Relaxed crystal structures

Ba2CuBi (Fm-3m), relaxed in HSE06:
{"group": "Fm-3m", "cell": {"a": 8.367}, "sites": [["Bi", "4a", 0, 0, 0], ["Cu", "4b", 0.5, 0.5, 0.5], ["Ba", "8c", 0.25, 0.25, 0.25]]}

Ba3GeO (Imma), relaxed in HSE06:
{"group": "Imma", "cell": {"a": 7.579, "b": 10.798, "c": 7.579}, "sites": [["O", "4a", 0, 0, 0], ["Ge", "4e", 0, 0.25, 0.5118], ["Ba", "4e", 0, 0.25, 0.0797], ["Ba", "8g", 0.25, -0.0413, 0.25]]}

Cs2BaO2 (I-42d), relaxed in HSE06:
{"group": "I-42d", "cell": {"a": 7.092, "c": 10.93}, "sites": [["Ba", "4a", 0, 0, 0], ["O", "8d", 0.1825, 0.25, 0.125], ["Cs", "8d", 0.5846, 0.25, 0.125]]}

Ba2O (Ibam), relaxed in HSE06:
{"group": "Ibam", "cell": {"a": 13.319, "b": 6.957, "c": 6.503}, "sites": [["O", "4a", 0, 0, 0.25], ["Ba", "8j", 0.0997, 0.193, 0]]}

Na2Ba2O (Ibam), relaxed in HSE06:
{"group": "Ibam", "cell": {"a": 19.613, "b": 6.946, "c": 6.526}, "sites": [["O", "4a", 0, 0, 0.25], ["Ba", "8j", 0.0683, 0.1897, 0], ["Na", "8j", 0.2871, 0.1583, 0]]}

Ba2Ag2O (Ibam), relaxed in HSE06:
{"group": "Ibam", "cell": {"a": 12.168, "b": 8.927, "c": 5.972}, "sites": [["O", "4a", 0, 0, 0.25], ["Ba", "8j", 0.1094, 0.1596, 0], ["Ag", "8j", 0.3911, 0.0537, 0]]}

Ba3GeO (P63/m), relaxed in HSE06:
{"group": "P6_3/m", "cell": {"a": 7.573, "c": 6.289}, "sites": [["O", "2b", 0, 0, 0], ["Ge", "2d", "2/3", "1/3", 0.25], ["Ba", "6h", 0.226, 0.326, 0.25]]}

Ba3SiO (P63/m), relaxed in HSE06:
{"group": "P6_3/m", "cell": {"a": 7.546, "c": 6.267}, "sites": [["Ba", "6h", 0.3274, 0.1012, 0.25], ["Si", "2c", "1/3", "2/3", 0.25], ["O", "2b", 0, 0, 0]]}

Ba3SnO (P63/m), relaxed in HSE06:
{"group": "P6_3/m", "cell": {"a": 7.73, "c": 6.419}, "sites": [["O", "2b", 0, 0, 0], ["Sn", "2d", "2/3", "1/3", 0.25], ["Ba", "6h", 0.1929, 0.324, 0.25]]}
